Relaxed structures from a DFT study of interstitial Ru at the prismatic ⟨a⟩ edge dislocation in Ru (P63/mmc)

They can include metastable forms and reference structures, such as a clean host or a free molecule. Learned potentials proposed many of the starting structures, and made any amorphous part.

The defect in the perfect supercell (Ru257), relaxed in PBEsol with the first 36 atoms held:
257
Lattice="21.528 0 0 10.764 18.6438 0 0 0 8.4954" pbc="T T T"
Ru 10.762 6.214 0
Ru 9.417 8.544 0
Ru 12.108 8.544 0
Ru 16.144 10.874 0
Ru 26.908 10.874 0
Ru 20.181 13.205 0
Ru 22.872 13.205 0
Ru 21.526 15.535 0
Ru 10.766 3.108 2.124
Ru 10.766 7.769 2.124
Ru 6.729 10.1 2.124
Ru 14.802 10.1 2.124
Ru 18.839 12.43 2.124
Ru 21.53 12.43 2.124
Ru 24.221 12.43 2.124
Ru 20.184 14.761 2.124
Ru 22.875 14.761 2.124
Ru 21.53 17.091 2.124
Ru 10.762 6.214 4.248
Ru 9.417 8.544 4.248
Ru 12.108 8.544 4.248
Ru 16.144 10.874 4.248
Ru 26.908 10.874 4.248
Ru 20.181 13.205 4.248
Ru 22.872 13.205 4.248
Ru 21.526 15.535 4.248
Ru 10.766 3.108 6.372
Ru 10.766 7.769 6.372
Ru 6.729 10.1 6.372
Ru 14.802 10.1 6.372
Ru 18.839 12.43 6.372
Ru 21.53 12.43 6.372
Ru 24.221 12.43 6.372
Ru 20.184 14.761 6.372
Ru 22.875 14.761 6.372
Ru 21.53 17.091 6.372
Ru 2.699 1.531 0.013
Ru 5.389 1.543 0.002
Ru 8.08 1.549 -0.001
Ru 10.762 1.549 0
Ru 13.444 1.549 0.004
Ru 16.127 1.539 0.008
Ru 18.824 1.512 0.025
Ru 6.76 3.884 0.001
Ru 9.426 3.882 0.001
Ru 12.102 3.882 0.003
Ru 14.778 3.882 0.01
Ru 17.458 3.884 0.024
Ru 5.405 6.226 0.002
Ru 8.083 6.216 -0.001
Ru 13.444 6.215 0.003
Ru 16.126 6.218 0.011
Ru 21.55 6.234 0.019
Ru 14.791 8.545 0.002
Ru 17.473 8.562 0.001
Ru 20.178 8.566 0.001
Ru 22.879 8.568 0.002
Ru 13.453 10.869 0
Ru 18.834 10.879 0.002
Ru 21.524 10.882 0.001
Ru 24.218 10.881 -0.001
Ru 17.493 13.201 -0.001
Ru 25.559 13.202 0
Ru 18.838 15.531 0
Ru 24.212 15.53 -0.001
Ru 17.502 17.857 -0.001
Ru 20.183 17.861 0
Ru 22.868 17.862 0.001
Ru 25.548 17.857 0
Ru 21.99 2.551 1.25
Ru 20.07 5.583 2.05
Ru 20.171 0.743 2.126
Ru 4.074 0.754 2.126
Ru 6.75 0.769 2.121
Ru 9.425 0.773 2.123
Ru 12.108 0.773 2.125
Ru 14.787 0.771 2.125
Ru 17.478 0.768 2.123
Ru 2.795 3.144 2.139
Ru 5.415 3.107 2.12
Ru 8.094 3.104 2.123
Ru 13.444 3.104 2.126
Ru 16.13 3.109 2.129
Ru 18.805 3.113 2.125
Ru 4.058 5.446 2.124
Ru 6.754 5.442 2.124
Ru 9.426 5.44 2.124
Ru 12.108 5.439 2.126
Ru 14.782 5.442 2.131
Ru 17.477 5.456 2.136
Ru 22.966 5.51 2.11
Ru 5.401 7.784 2.124
Ru 8.081 7.771 2.123
Ru 13.45 7.769 2.127
Ru 16.134 7.778 2.13
Ru 18.804 7.808 2.134
Ru 21.528 7.8 2.124
Ru 24.24 7.798 2.129
Ru 9.421 10.096 2.123
Ru 12.111 10.095 2.123
Ru 17.483 10.114 2.125
Ru 20.181 10.111 2.128
Ru 22.878 10.114 2.127
Ru 25.572 10.112 2.123
Ru 8.073 12.422 2.121
Ru 10.764 12.418 2.12
Ru 13.457 12.419 2.123
Ru 16.149 12.424 2.123
Ru 26.909 12.427 2.123
Ru 9.414 14.735 2.117
Ru 12.116 14.736 2.118
Ru 14.815 14.734 2.123
Ru 28.246 14.745 2.122
Ru 17.5 14.753 2.123
Ru 25.56 14.756 2.123
Ru 13.478 17.03 2.116
Ru 10.776 17.063 2.11
Ru 16.162 17.074 2.119
Ru 18.846 17.084 2.124
Ru 24.214 17.085 2.123
Ru 26.899 17.078 2.12
Ru 29.594 17.07 2.119
Ru 1.44 0.6 2.218
Ru 21.33 3.721 2.881
Ru 5.411 1.543 4.246
Ru 8.083 1.548 4.248
Ru 10.762 1.549 4.247
Ru 13.44 1.548 4.249
Ru 16.113 1.55 4.249
Ru 2.732 1.56 4.228
Ru 18.794 1.563 4.208
Ru 6.76 3.884 4.247
Ru 9.426 3.882 4.248
Ru 12.099 3.882 4.249
Ru 5.407 6.223 4.245
Ru 8.083 6.217 4.249
Ru 21.512 6.213 4.234
Ru 6.735 8.547 4.248
Ru 22.869 8.548 4.247
Ru 25.583 8.566 4.247
Ru 8.071 10.871 4.246
Ru 10.762 10.868 4.246
Ru 13.452 10.87 4.247
Ru 18.832 10.879 4.249
Ru 21.526 10.881 4.248
Ru 24.218 10.878 4.248
Ru 9.414 13.189 4.244
Ru 12.107 13.19 4.245
Ru 14.803 13.191 4.246
Ru 17.493 13.201 4.248
Ru 25.56 13.202 4.247
Ru 28.25 13.194 4.243
Ru 10.759 15.511 4.236
Ru 13.466 15.501 4.247
Ru 16.151 15.524 4.245
Ru 18.839 15.53 4.247
Ru 24.212 15.531 4.246
Ru 26.901 15.527 4.242
Ru 29.589 15.511 4.236
Ru 14.821 17.844 4.247
Ru 30.932 17.827 4.219
Ru 17.5 17.856 4.248
Ru 20.185 17.862 4.248
Ru 22.867 17.862 4.248
Ru 25.55 17.856 4.246
Ru 28.233 17.852 4.236
Ru 21.526 1.508 4.27
Ru 4.102 3.878 4.255
Ru 14.762 3.882 4.254
Ru 17.402 3.869 4.26
Ru 13.441 6.216 4.253
Ru 16.116 6.222 4.256
Ru 18.8 6.261 4.274
Ru 24.259 6.256 4.259
Ru 14.79 8.546 4.252
Ru 20.177 8.548 4.252
Ru 17.47 8.565 4.257
Ru 12.121 17.799 4.268
Ru 23.092 3.945 4.399
Ru 19.862 3.96 4.556
Ru 20.049 0.717 6.241
Ru 1.435 0.725 6.286
Ru 22.889 5.537 6.349
Ru 29.571 17.05 6.345
Ru 4.058 0.764 6.367
Ru 6.747 0.767 6.373
Ru 9.425 0.774 6.372
Ru 12.106 0.774 6.374
Ru 14.779 0.766 6.374
Ru 17.459 0.757 6.369
Ru 2.785 3.062 6.39
Ru 5.43 3.102 6.375
Ru 8.095 3.105 6.373
Ru 13.438 3.103 6.378
Ru 16.104 3.098 6.392
Ru 21.538 3.11 6.373
Ru 6.746 5.441 6.371
Ru 9.427 5.439 6.372
Ru 12.106 5.438 6.374
Ru 14.788 5.438 6.38
Ru 17.465 5.438 6.389
Ru 4.07 5.455 6.371
Ru 20.179 5.512 6.44
Ru 5.396 7.776 6.372
Ru 8.081 7.771 6.371
Ru 13.451 7.769 6.375
Ru 16.137 7.77 6.377
Ru 18.822 7.798 6.383
Ru 21.528 7.782 6.375
Ru 24.24 7.807 6.366
Ru 9.421 10.096 6.37
Ru 12.111 10.096 6.371
Ru 17.487 10.11 6.374
Ru 20.183 10.112 6.371
Ru 22.875 10.112 6.37
Ru 25.572 10.114 6.371
Ru 8.07 12.421 6.369
Ru 10.764 12.418 6.367
Ru 13.457 12.421 6.37
Ru 16.149 12.424 6.371
Ru 26.909 12.426 6.368
Ru 9.415 14.743 6.363
Ru 12.108 14.743 6.366
Ru 14.814 14.738 6.369
Ru 28.242 14.739 6.364
Ru 17.499 14.754 6.371
Ru 25.56 14.754 6.369
Ru 10.75 17.061 6.358
Ru 13.481 17.051 6.357
Ru 16.163 17.077 6.373
Ru 18.846 17.084 6.371
Ru 24.212 17.084 6.371
Ru 26.89 17.073 6.368
Ru 18.739 3.037 6.481
Ru 21.429 1.163 8.131
Ru 23.055 4.058 8.34
Ru 4.099 3.894 8.483
Ru 20.142 3.903 8.474
Ru 18.8 6.247 8.479
Ru 24.254 6.281 8.491
Ru 6.736 8.548 8.494
Ru 25.582 8.569 8.494
Ru 8.071 10.87 8.494
Ru 10.762 10.866 8.493
Ru 9.413 13.187 8.489
Ru 12.108 13.188 8.49
Ru 14.804 13.191 8.493
Ru 28.246 13.191 8.493
Ru 10.758 15.499 8.487
Ru 13.468 15.496 8.486
Ru 16.151 15.521 8.494
Ru 26.897 15.521 8.492
Ru 29.578 15.495 8.488
Ru 12.148 17.796 8.477
Ru 28.238 17.837 8.491
Ru 30.871 17.774 8.491
Ru 14.803 17.853 8.492

The defect in the perfect supercell (Ru257), relaxed in PBEsol with the first 38 atoms held:
257
Lattice="21.528 0 0 10.764 18.6438 0 0 0 8.4954" pbc="T T T"
Ru 10.762 1.553 0
Ru 10.762 6.214 0
Ru 9.417 8.544 0
Ru 12.108 8.544 0
Ru 16.144 10.874 0
Ru 26.908 10.874 0
Ru 20.181 13.205 0
Ru 22.872 13.205 0
Ru 21.526 15.535 0
Ru 10.766 3.108 2.124
Ru 10.766 7.769 2.124
Ru 6.729 10.1 2.124
Ru 14.802 10.1 2.124
Ru 18.839 12.43 2.124
Ru 21.53 12.43 2.124
Ru 24.221 12.43 2.124
Ru 20.184 14.761 2.124
Ru 22.875 14.761 2.124
Ru 21.53 17.091 2.124
Ru 10.762 1.553 4.248
Ru 10.762 6.214 4.248
Ru 9.417 8.544 4.248
Ru 12.108 8.544 4.248
Ru 16.144 10.874 4.248
Ru 26.908 10.874 4.248
Ru 20.181 13.205 4.248
Ru 22.872 13.205 4.248
Ru 21.526 15.535 4.248
Ru 10.766 3.108 6.372
Ru 10.766 7.769 6.372
Ru 6.729 10.1 6.372
Ru 14.802 10.1 6.372
Ru 18.839 12.43 6.372
Ru 21.53 12.43 6.372
Ru 24.221 12.43 6.372
Ru 20.184 14.761 6.372
Ru 22.875 14.761 6.372
Ru 21.53 17.091 6.372
Ru 2.775 1.518 0.011
Ru 16.127 1.546 0.004
Ru 18.802 1.537 0.003
Ru 8.088 1.554 0
Ru 13.442 1.554 0.002
Ru 4.075 3.901 0.005
Ru 9.422 3.885 0
Ru 12.104 3.885 0
Ru 14.783 3.886 0
Ru 20.166 3.907 0.005
Ru 8.079 6.218 0.001
Ru 13.446 6.216 -0.001
Ru 6.732 8.547 0.001
Ru 25.578 8.565 -0.001
Ru 8.071 10.87 0.001
Ru 10.761 10.867 0.001
Ru 13.453 10.869 0.001
Ru 24.217 10.88 0
Ru 9.412 13.188 0.006
Ru 12.109 13.187 0.004
Ru 14.806 13.187 0.001
Ru 17.495 13.201 0
Ru 25.558 13.202 0.001
Ru 28.243 13.187 0.003
Ru 10.758 15.502 0.005
Ru 13.475 15.497 0.008
Ru 16.16 15.517 0.001
Ru 18.841 15.532 0
Ru 24.211 15.533 0.003
Ru 26.894 15.522 0.007
Ru 29.569 15.495 0.011
Ru 28.236 17.842 0.013
Ru 14.816 17.853 0
Ru 17.512 17.859 0
Ru 20.186 17.863 0
Ru 22.868 17.863 0.002
Ru 25.543 17.86 0.007
Ru 22.981 4.046 0.107
Ru 21.365 1.005 0.66
Ru 4.093 0.775 2.13
Ru 6.76 0.773 2.122
Ru 9.428 0.777 2.124
Ru 12.104 0.777 2.125
Ru 14.769 0.774 2.13
Ru 17.424 0.783 2.141
Ru 2.745 3.093 2.103
Ru 5.418 3.113 2.122
Ru 8.088 3.11 2.124
Ru 13.444 3.109 2.125
Ru 16.116 3.106 2.123
Ru 18.789 3.086 2.073
Ru 6.74 5.445 2.126
Ru 9.425 5.441 2.124
Ru 12.106 5.44 2.124
Ru 14.79 5.444 2.121
Ru 17.47 5.447 2.11
Ru 4.063 5.455 2.124
Ru 20.172 5.476 2.088
Ru 22.887 5.508 2.146
Ru 5.392 7.777 2.122
Ru 8.079 7.771 2.124
Ru 13.452 7.771 2.122
Ru 16.139 7.774 2.118
Ru 18.826 7.79 2.111
Ru 21.527 7.787 2.114
Ru 24.233 7.799 2.124
Ru 9.42 10.097 2.125
Ru 12.11 10.096 2.124
Ru 17.49 10.106 2.12
Ru 20.182 10.111 2.122
Ru 22.874 10.11 2.122
Ru 25.57 10.111 2.124
Ru 8.07 12.422 2.127
Ru 10.764 12.418 2.126
Ru 13.458 12.422 2.125
Ru 16.152 12.422 2.124
Ru 26.907 12.424 2.127
Ru 9.415 14.749 2.13
Ru 14.821 14.733 2.124
Ru 28.236 14.737 2.135
Ru 12.109 14.75 2.124
Ru 17.503 14.754 2.126
Ru 25.558 14.755 2.129
Ru 13.495 17.041 2.136
Ru 10.746 17.087 2.115
Ru 16.172 17.077 2.121
Ru 18.85 17.085 2.125
Ru 24.21 17.086 2.13
Ru 26.886 17.079 2.133
Ru 21.53 3.142 2.151
Ru 29.569 17.045 2.154
Ru 1.537 0.712 2.267
Ru 19.917 0.705 2.388
Ru 20.009 3.947 4.091
Ru 22.988 3.934 4.147
Ru 21.532 1.538 4.25
Ru 5.424 1.552 4.249
Ru 8.09 1.553 4.248
Ru 4.062 3.889 4.243
Ru 9.422 3.885 4.248
Ru 12.102 3.884 4.249
Ru 14.771 3.891 4.249
Ru 17.446 3.894 4.243
Ru 8.079 6.217 4.247
Ru 13.443 6.218 4.246
Ru 16.121 6.226 4.243
Ru 21.51 6.232 4.239
Ru 18.8 6.255 4.218
Ru 24.245 6.25 4.234
Ru 6.731 8.547 4.247
Ru 14.792 8.547 4.245
Ru 17.474 8.563 4.239
Ru 20.175 8.555 4.241
Ru 22.869 8.555 4.244
Ru 25.576 8.562 4.246
Ru 8.07 10.871 4.25
Ru 10.762 10.867 4.249
Ru 13.452 10.87 4.248
Ru 18.832 10.88 4.246
Ru 21.526 10.882 4.245
Ru 24.217 10.879 4.247
Ru 9.414 13.187 4.249
Ru 12.107 13.189 4.247
Ru 14.807 13.185 4.247
Ru 17.495 13.2 4.247
Ru 25.558 13.202 4.249
Ru 13.473 15.491 4.244
Ru 16.156 15.524 4.249
Ru 18.842 15.531 4.248
Ru 12.121 17.763 4.223
Ru 14.829 17.844 4.246
Ru 17.505 17.859 4.247
Ru 20.187 17.864 4.248
Ru 22.866 17.865 4.25
Ru 2.775 1.589 4.263
Ru 13.436 1.553 4.253
Ru 16.104 1.558 4.263
Ru 18.748 1.604 4.334
Ru 6.746 3.89 4.25
Ru 5.398 6.224 4.25
Ru 28.247 13.191 4.252
Ru 10.759 15.516 4.253
Ru 24.212 15.533 4.251
Ru 26.898 15.528 4.255
Ru 29.585 15.504 4.261
Ru 30.938 17.798 4.306
Ru 25.55 17.863 4.255
Ru 28.227 17.859 4.268
Ru 21.414 3.56 5.939
Ru 1.539 0.583 6.218
Ru 20.137 0.748 6.35
Ru 4.104 0.759 6.361
Ru 6.762 0.773 6.372
Ru 9.429 0.776 6.372
Ru 12.107 0.776 6.375
Ru 14.783 0.775 6.381
Ru 17.467 0.775 6.392
Ru 2.725 3.132 6.38
Ru 5.396 3.111 6.375
Ru 8.087 3.108 6.371
Ru 13.448 3.109 6.375
Ru 16.129 3.116 6.377
Ru 18.821 3.135 6.389
Ru 4.045 5.448 6.369
Ru 6.744 5.445 6.372
Ru 9.423 5.441 6.372
Ru 12.108 5.441 6.373
Ru 14.785 5.444 6.37
Ru 17.476 5.462 6.365
Ru 20.088 5.544 6.38
Ru 22.93 5.508 6.363
Ru 5.393 7.781 6.371
Ru 8.078 7.771 6.372
Ru 13.451 7.771 6.371
Ru 16.136 7.779 6.367
Ru 18.813 7.807 6.363
Ru 21.526 7.801 6.364
Ru 24.236 7.802 6.364
Ru 9.42 10.096 6.373
Ru 12.11 10.095 6.372
Ru 17.486 10.11 6.371
Ru 20.182 10.113 6.366
Ru 22.875 10.112 6.367
Ru 25.57 10.11 6.371
Ru 8.072 12.422 6.374
Ru 10.763 12.418 6.374
Ru 13.458 12.419 6.372
Ru 16.153 12.422 6.372
Ru 26.907 12.425 6.373
Ru 9.417 14.736 6.376
Ru 12.118 14.734 6.376
Ru 14.822 14.727 6.371
Ru 28.24 14.741 6.376
Ru 17.505 14.752 6.371
Ru 25.558 14.757 6.375
Ru 13.497 17.009 6.372
Ru 10.783 17.068 6.393
Ru 16.173 17.074 6.374
Ru 18.85 17.085 6.371
Ru 24.212 17.087 6.375
Ru 26.894 17.081 6.383
Ru 29.579 17.059 6.365
Ru 22 2.174 7.505
Ru 30.833 17.739 8.449
Ru 5.407 1.548 8.493
Ru 6.749 3.888 8.493
Ru 17.471 3.887 8.491
Ru 5.397 6.227 8.492
Ru 16.131 6.221 8.49
Ru 18.823 6.232 8.494
Ru 21.539 6.234 8.482
Ru 24.24 6.266 8.493
Ru 14.793 8.546 8.494
Ru 17.478 8.556 8.493
Ru 20.176 8.564 8.49
Ru 22.875 8.563 8.491
Ru 18.834 10.879 8.494
Ru 21.524 10.881 8.493
Ru 12.191 17.788 8.49
